Relaxed structures from a DFT study of Y on Hf's site in a stack of monoclinic HfO2(010) between TiN(001) electrodes

They can include metastable forms and reference structures, such as a clean host or a free molecule. Learned potentials proposed many of the starting structures, and made any amorphous part.

A periodic cell (Hf55N60O112Ti60Y), relaxed in r2SCAN:
288
Lattice="10.59 0 0 3.6134 10.0883 0 0.1023 0.1834 29.9502" pbc="T T T"
Ti 7.374 0.652 0.047
Ti 3.29 1.378 0.023
Ti 8.025 4.891 0.02
N 5.956 5.297 0.013
N 12.417 6.15 0.022
Ti 6.279 7.4 0.02
Ti 8.647 9.093 0.006
N 6.575 9.472 0.016
N 9.412 0.238 0.063
N 5.306 1.081 0.064
Ti 9.698 2.355 0.07
Ti 5.702 3.17 0.053
Ti 1.478 4.107 0.063
N 10.708 8.659 0.064
Ti 4.475 9.831 0.066
Ti 12.694 8.245 0.162
N 7.375 0.675 2.134
N 3.264 1.503 2.082
Ti 1.208 1.922 2.09
N 9.744 2.365 2.116
Ti 7.695 2.788 2.12
N 5.636 3.193 2.099
Ti 3.578 3.626 2.065
N 1.521 4.028 2.11
Ti 10.064 4.476 2.109
N 8.004 4.881 2.098
Ti 5.95 5.3 2.106
N 3.893 5.713 2.093
Ti 12.418 6.117 2.139
N 10.369 6.561 2.122
Ti 8.315 6.976 2.108
N 6.267 7.384 2.095
Ti 4.22 7.796 2.088
N 12.734 8.237 2.128
N 8.62 9.072 2.125
Ti 6.581 9.48 2.126
N 4.51 9.908 2.113
Ti 9.426 0.273 2.152
Ti 5.314 1.08 2.15
Ti 10.654 8.652 2.164
N 9.43 0.255 4.231
N 5.319 1.096 4.234
Ti 3.261 1.519 4.208
N 1.212 1.931 4.198
Ti 9.747 2.36 4.217
N 7.687 2.781 4.226
Ti 5.629 3.208 4.182
N 3.579 3.609 4.211
Ti 1.523 4.038 4.214
N 10.057 4.46 4.24
Ti 8.003 4.88 4.238
N 5.946 5.29 4.218
Ti 3.896 5.703 4.239
N 12.426 6.135 4.244
N 8.315 6.976 4.24
Ti 6.257 7.383 4.23
N 4.203 7.81 4.206
Ti 12.734 8.238 4.243
N 6.567 9.494 4.227
Ti 4.509 9.911 4.211
Ti 7.38 0.681 4.257
Ti 10.363 6.558 4.271
N 10.678 8.664 4.262
Ti 8.629 9.063 4.255
Ti 9.446 0.266 6.319
Ti 5.319 1.125 6.313
N 3.265 1.51 6.324
Ti 1.229 1.95 6.29
N 9.744 2.358 6.324
Ti 7.664 2.793 6.329
Ti 3.584 3.596 6.337
N 1.528 4.035 6.34
N 7.994 4.875 6.345
Ti 5.934 5.265 6.331
N 3.888 5.704 6.343
N 6.255 7.382 6.327
Ti 4.206 7.801 6.316
N 12.74 8.245 6.334
N 8.624 9.092 6.347
Ti 6.571 9.494 6.335
N 4.515 9.917 6.313
N 7.381 0.686 6.361
N 5.625 3.197 6.361
Ti 10.056 4.455 6.386
Ti 12.423 6.132 6.362
N 10.371 6.56 6.355
Ti 8.319 6.97 6.385
Ti 10.669 8.668 6.385
Ti 7.388 0.803 8.415
N 5.33 1.107 8.435
Ti 3.254 1.515 8.415
N 1.222 1.94 8.364
Ti 9.798 2.294 8.379
N 7.67 2.789 8.44
Ti 1.526 4.005 8.398
Ti 7.92 4.793 8.392
Ti 3.906 5.694 8.409
Ti 10.41 6.552 8.383
Ti 6.188 7.37 8.375
N 4.202 7.811 8.396
Ti 12.815 8.297 8.373
Ti 8.6 9.17 8.362
Ti 4.512 9.928 8.367
N 9.462 0.262 8.463
N 3.546 3.585 8.486
N 5.93 5.277 8.499
N 12.435 6.177 8.54
N 8.339 6.976 8.537
N 10.662 8.7 8.545
N 6.564 9.459 8.508
N 10.032 4.452 8.566
Ti 5.59 3.162 8.686
O 3.222 1.263 10.396
O 4.499 9.898 10.449
O 7.722 0.655 10.535
O 9.945 2.258 10.482
O 3.863 5.639 10.544
O 6.357 7.333 10.466
O 12.639 8.366 10.547
O 5.413 3.359 10.562
O 11.978 4.335 10.568
O 7.952 4.955 10.583
O 10.42 6.638 10.662
Hf 8.315 6.929 10.71
O 8.569 9.001 10.695
Hf 10.634 8.97 10.717
Hf 9.949 4.165 10.778
Hf 6.406 9.505 10.81
Hf 12.611 6.32 10.874
Hf 9.701 0.327 11.167
Y 3.241 3.154 11.302
Hf 5.744 5.24 11.355
O 5.616 6.681 12.727
O 9.688 4.204 12.803
O 8.57 6.825 12.844
O 10.984 9.021 12.776
O 6.272 9.391 12.847
O 9.424 1.391 12.92
O 6.849 4.166 12.882
O 4.304 4.378 12.857
O 12.623 6.224 12.853
O 3.36 9.06 12.87
O 4.182 1.706 12.954
O 1.808 3.294 13.065
Hf 4.824 7.995 13.844
Hf 10.718 2.799 13.938
Hf 5.461 3.001 13.885
Hf 9.939 7.815 14.001
Hf 8.21 5.034 14.127
Hf 2.776 4.98 14.215
Hf 3.773 0.272 14.289
Hf 12.758 9.965 14.301
O 5.592 1.162 14.923
O 9.981 6.1 14.938
O 10.804 1.042 14.985
O 4.432 6.216 14.978
O 8.617 8.808 15.17
O 1.422 3.735 15.447
O 4.16 3.676 15.389
O 9.396 3.709 15.36
O 6.796 3.775 15.378
O 11.29 8.73 15.37
O 5.988 8.842 15.361
O 3.347 8.724 15.493
O 7.27 6.249 15.582
O 8.198 1.138 15.717
O 2.838 1.216 15.733
O 12.566 6.145 15.783
Hf 5.524 5.205 16.345
Hf 6.494 0.122 16.402
Hf 10.861 5.121 16.479
Hf 4.746 10.152 16.497
Hf 7.326 7.895 16.814
Hf 2.855 2.914 16.905
Hf 8.146 2.872 16.858
Hf 12.643 7.848 16.897
O 6.45 1.807 17.536
O 5.62 6.889 17.507
O 1.16 1.812 17.575
O 10.883 6.857 17.561
O 8.767 9.283 17.793
O 9.575 4.239 17.905
O 4.295 4.288 17.886
O 1.64 4.274 18.033
O 6.937 4.273 17.984
O 3.48 9.303 17.963
O 6.143 9.305 17.975
O 11.417 9.295 17.994
O 3.807 1.834 18.345
O 8.244 6.849 18.311
O 9.071 1.813 18.358
O 2.967 6.848 18.387
Hf 5.54 2.907 19.006
Hf 10.805 2.875 19.039
Hf 4.701 7.911 19.04
Hf 9.964 7.928 19.007
Hf 8.224 5.11 19.447
Hf 7.404 10.188 19.432
Hf 2.956 5.121 19.482
Hf 12.679 10.172 19.456
O 10.797 1.147 20.118
O 5.537 1.151 20.111
O 4.699 6.172 20.115
O 9.965 6.191 20.118
O 1.524 3.737 20.503
O 6.825 3.728 20.495
O 5.96 8.806 20.474
O 8.61 8.802 20.542
O 11.248 8.786 20.507
O 4.186 3.74 20.583
O 9.455 3.733 20.57
O 3.32 8.785 20.578
O 2.886 1.138 20.919
O 7.304 6.194 20.899
O 8.168 1.136 20.98
O 12.644 6.192 20.962
Hf 1.122 0.14 21.596
Hf 5.617 5.128 21.613
Hf 10.89 5.14 21.582
Hf 10.041 10.21 21.615
Hf 7.314 7.911 21.997
Hf 12.628 7.936 22.035
Hf 2.897 2.84 22.054
Hf 8.224 2.846 22.112
O 1.164 1.853 22.701
O 5.582 6.877 22.713
O 6.462 1.791 22.833
O 10.932 6.828 22.757
O 9.608 4.341 23.04
O 6.945 4.241 23.115
O 1.75 4.251 23.114
O 4.32 4.277 23.115
O 6.129 9.332 23.082
O 8.732 9.339 23.093
O 11.409 9.301 23.131
O 3.448 9.396 23.065
O 8.255 6.858 23.437
O 3.742 1.827 23.616
O 9.275 1.826 23.551
O 2.955 6.961 23.597
Hf 10.883 3.041 24.212
Hf 9.944 7.904 24.171
Hf 4.713 8.101 24.165
Hf 5.468 2.898 24.276
Hf 2.998 5.208 24.549
Hf 8.175 5.149 24.597
Hf 7.345 10.071 24.634
Hf 12.619 10.102 24.656
O 5.201 1.248 25.537
O 11.861 4.805 25.474
O 4.741 6.555 25.534
O 0.912 1.838 25.643
O 9.371 3.776 25.635
O 6.796 3.921 25.613
O 9.619 6.347 25.586
O 8.56 8.716 25.601
O 11.151 8.878 25.578
O 5.863 9.064 25.622
O 4.134 3.958 25.724
O 3.298 8.861 25.698
O 7.973 1.349 25.767
Hf 10.005 10.149 26.628
Hf 6.032 5.435 26.923
Hf 10.523 4.865 27.048
Hf 7.912 2.862 27.216
Hf 8.492 7.271 27.235
Hf 4.563 8.131 27.219
Hf 1.16 1.827 27.626
O 8.13 5.065 27.738
O 3.185 1.816 27.805
Hf 3.716 3.744 27.771
O 6.435 7.364 27.758
O 9.876 2.797 27.888
O 5.833 3.511 27.891
O 1.64 4.035 27.886
O 4.116 5.926 27.852
O 10.385 6.657 27.931
O 4.497 9.99 27.939
O 8.902 9.16 27.988
O 7.336 1.079 28.06
N 4.279 7.995 29.759
N 1.286 2.066 29.893
N 7.805 2.976 29.897
N 3.687 3.792 29.889
N 10.164 4.655 29.941
Ti 3.991 5.983 29.943
Ti 10.495 6.755 29.939
N 8.417 7.157 29.873

A periodic cell (Hf55N60O112Ti60Y), relaxed in r2SCAN:
288
Lattice="10.59 0 0 3.6134 10.0883 0 0.1023 0.1834 29.9502" pbc="T T T"
Ti 7.377 0.641 0.047
Ti 3.292 1.367 0.022
Ti 8.028 4.883 0.02
N 5.958 5.287 0.012
N 12.419 6.139 0.022
Ti 6.279 7.39 0.019
Ti 8.649 9.083 0.008
N 6.577 9.461 0.016
N 9.414 0.228 0.062
N 5.308 1.071 0.062
Ti 9.7 2.345 0.069
Ti 5.704 3.159 0.053
Ti 1.48 4.096 0.063
N 10.71 8.649 0.064
Ti 4.477 9.822 0.066
Ti 12.696 8.234 0.161
N 7.378 0.662 2.132
Ti 5.317 1.066 2.149
N 3.266 1.49 2.08
Ti 1.211 1.91 2.089
N 9.747 2.352 2.114
Ti 7.697 2.776 2.118
N 5.639 3.18 2.097
Ti 3.58 3.613 2.064
N 1.524 4.015 2.11
Ti 10.067 4.463 2.108
N 8.007 4.869 2.097
Ti 5.952 5.288 2.105
N 3.896 5.7 2.093
Ti 12.421 6.104 2.138
N 10.372 6.548 2.122
Ti 8.317 6.964 2.107
N 6.27 7.372 2.096
Ti 4.223 7.783 2.087
N 12.737 8.224 2.128
N 8.623 9.06 2.125
Ti 6.583 9.467 2.125
N 4.512 9.895 2.113
Ti 9.429 0.261 2.152
Ti 10.657 8.639 2.164
N 9.434 0.239 4.23
N 5.323 1.081 4.232
Ti 3.265 1.503 4.207
N 1.215 1.916 4.198
Ti 9.751 2.346 4.216
N 7.691 2.766 4.224
Ti 5.633 3.193 4.179
N 3.583 3.593 4.209
Ti 1.527 4.022 4.213
N 10.061 4.445 4.239
Ti 8.006 4.865 4.237
N 5.95 5.274 4.218
Ti 3.899 5.687 4.238
N 12.43 6.12 4.243
N 8.318 6.96 4.239
Ti 6.26 7.368 4.231
N 4.206 7.794 4.206
Ti 12.738 8.222 4.243
N 6.57 9.478 4.227
Ti 4.513 9.896 4.21
Ti 7.384 0.665 4.254
Ti 10.367 6.543 4.271
N 10.682 8.649 4.261
Ti 8.632 9.047 4.254
Ti 9.451 0.247 6.317
Ti 5.324 1.109 6.31
N 3.27 1.49 6.32
Ti 1.233 1.931 6.29
N 9.748 2.341 6.322
Ti 7.668 2.775 6.325
Ti 3.589 3.577 6.334
N 1.533 4.016 6.339
N 7.998 4.857 6.345
Ti 5.939 5.247 6.332
N 3.892 5.686 6.339
N 6.259 7.362 6.329
Ti 4.21 7.784 6.318
N 12.744 8.227 6.334
N 8.629 9.073 6.346
Ti 6.575 9.473 6.336
N 4.52 9.898 6.314
N 7.386 0.668 6.358
N 5.629 3.179 6.358
Ti 10.06 4.437 6.382
Ti 12.427 6.115 6.361
N 10.376 6.542 6.353
Ti 8.323 6.951 6.385
Ti 10.673 8.65 6.384
Ti 7.392 0.783 8.412
N 5.34 1.087 8.426
Ti 3.265 1.492 8.407
N 1.228 1.919 8.368
Ti 9.799 2.276 8.375
N 7.673 2.769 8.435
Ti 1.53 3.984 8.394
Ti 7.932 4.769 8.394
Ti 3.903 5.669 8.403
Ti 10.417 6.531 8.379
Ti 6.192 7.342 8.373
N 4.207 7.789 8.398
Ti 12.82 8.28 8.374
Ti 8.608 9.147 8.362
Ti 4.513 9.911 8.371
N 9.465 0.243 8.457
N 3.552 3.559 8.479
N 5.935 5.255 8.51
N 12.438 6.159 8.54
N 8.345 6.955 8.534
N 10.668 8.68 8.545
N 6.568 9.429 8.509
N 10.039 4.432 8.569
Ti 5.596 3.146 8.699
O 3.287 1.211 10.374
O 7.723 0.636 10.53
O 9.912 2.239 10.466
O 3.843 5.593 10.511
O 6.376 7.288 10.49
O 4.502 9.885 10.452
O 5.419 3.363 10.57
O 11.983 4.326 10.568
O 7.974 4.926 10.578
O 12.647 8.351 10.56
O 10.433 6.622 10.669
Hf 8.34 6.898 10.704
O 8.578 8.97 10.687
Hf 10.642 8.952 10.716
Hf 9.966 4.133 10.794
Hf 6.407 9.479 10.798
Hf 12.616 6.3 10.873
Hf 9.701 0.332 11.183
Y 3.205 3.085 11.3
Hf 5.719 5.258 11.313
O 5.274 6.709 12.629
O 1.589 2.59 12.726
O 9.684 4.211 12.815
O 10.969 9.007 12.787
O 6.289 9.348 12.85
O 9.281 1.39 12.934
O 4.289 1.666 12.917
O 4.198 4.312 12.889
O 6.785 4.293 12.907
O 12.589 6.141 12.856
O 8.519 6.833 12.852
O 3.332 9.125 12.877
Hf 4.802 8.087 13.822
Hf 10.703 2.719 13.873
Hf 5.45 3.029 13.884
Hf 9.884 7.844 14.006
Hf 8.235 5.036 14.151
Hf 3.752 0.309 14.278
Hf 2.913 5.174 14.317
Hf 12.684 9.978 14.313
O 9.982 6.136 14.932
O 10.716 1.04 15.024
O 5.522 1.227 15.006
O 4.484 6.286 15.042
O 1.495 3.818 15.241
O 8.579 8.854 15.168
O 4.204 3.735 15.425
O 9.418 3.75 15.406
O 6.828 3.782 15.373
O 11.236 8.758 15.391
O 5.973 8.881 15.384
O 3.313 8.727 15.485
O 7.288 6.272 15.6
O 8.156 1.161 15.726
O 2.783 1.267 15.689
O 12.567 6.216 15.818
Hf 6.458 0.162 16.423
Hf 10.88 5.121 16.439
Hf 5.584 5.206 16.393
Hf 4.718 10.174 16.493
Hf 7.311 7.929 16.823
Hf 2.868 2.926 16.888
Hf 8.163 2.894 16.865
Hf 12.615 7.905 16.928
O 1.15 1.858 17.543
O 5.631 6.906 17.536
O 6.46 1.836 17.573
O 10.861 6.865 17.555
O 8.746 9.305 17.804
O 4.307 4.311 17.908
O 9.594 4.27 17.917
O 1.657 4.292 17.973
O 6.946 4.304 17.977
O 3.461 9.329 17.963
O 6.121 9.338 17.985
O 11.395 9.324 18.017
O 3.803 1.851 18.324
O 8.235 6.876 18.324
O 9.079 1.832 18.36
O 2.955 6.88 18.396
Hf 5.539 2.926 19.022
Hf 10.808 2.898 19.03
Hf 4.692 7.935 19.047
Hf 9.955 7.938 19.008
Hf 7.395 10.205 19.439
Hf 2.956 5.144 19.473
Hf 8.233 5.135 19.453
Hf 12.671 10.199 19.47
O 5.518 1.175 20.127
O 10.798 1.168 20.114
O 4.69 6.195 20.121
O 9.962 6.212 20.129
O 1.527 3.766 20.475
O 6.827 3.75 20.493
O 5.955 8.824 20.481
O 8.601 8.823 20.546
O 11.241 8.803 20.518
O 9.458 3.749 20.576
O 4.182 3.763 20.59
O 3.313 8.81 20.582
O 2.874 1.163 20.914
O 7.3 6.212 20.904
O 8.158 1.158 20.982
O 12.642 6.21 20.962
Hf 6.42 0.135 21.621
Hf 1.116 0.16 21.6
Hf 5.614 5.148 21.617
Hf 10.893 5.153 21.585
Hf 7.311 7.927 22.004
Hf 12.622 7.95 22.038
Hf 2.899 2.858 22.057
Hf 8.224 2.864 22.119
O 1.159 1.877 22.697
O 5.578 6.894 22.717
O 6.462 1.806 22.837
O 10.929 6.841 22.761
O 9.609 4.356 23.045
O 1.749 4.27 23.107
O 4.32 4.292 23.121
O 6.944 4.257 23.114
O 11.404 9.316 23.137
O 3.445 9.412 23.069
O 6.123 9.351 23.086
O 8.727 9.352 23.098
O 8.25 6.87 23.442
O 3.739 1.839 23.614
O 9.273 1.839 23.553
O 2.951 6.974 23.6
Hf 10.883 3.055 24.216
Hf 9.941 7.914 24.175
Hf 4.707 8.116 24.17
Hf 5.467 2.907 24.279
Hf 3.001 5.221 24.554
Hf 8.175 5.159 24.601
Hf 7.34 10.082 24.641
Hf 12.617 10.114 24.661
O 5.196 1.257 25.539
O 11.861 4.803 25.472
O 4.733 6.563 25.536
O 0.905 1.836 25.639
O 9.371 3.782 25.637
O 6.797 3.926 25.612
O 9.62 6.354 25.587
O 8.555 8.724 25.603
O 11.149 8.885 25.582
O 5.862 9.069 25.626
O 4.137 3.966 25.727
O 3.295 8.869 25.702
O 7.965 1.358 25.766
Hf 10 10.154 26.63
Hf 6.029 5.433 26.923
Hf 10.524 4.862 27.052
Hf 7.912 2.863 27.22
Hf 8.492 7.271 27.239
Hf 4.56 8.126 27.224
Hf 1.16 1.822 27.623
O 8.13 5.063 27.738
O 3.185 1.807 27.799
Hf 3.717 3.735 27.771
O 6.433 7.361 27.758
O 9.877 2.792 27.886
O 5.835 3.505 27.889
O 1.641 4.028 27.884
O 4.115 5.918 27.852
O 10.386 6.653 27.932
O 4.498 9.986 27.94
O 8.904 9.157 27.989
O 7.34 1.074 28.061
N 4.28 7.986 29.757
N 1.288 2.056 29.891
N 7.808 2.967 29.895
N 3.689 3.781 29.889
N 10.166 4.645 29.939
Ti 3.993 5.972 29.943
Ti 10.498 6.745 29.94
N 8.419 7.148 29.871
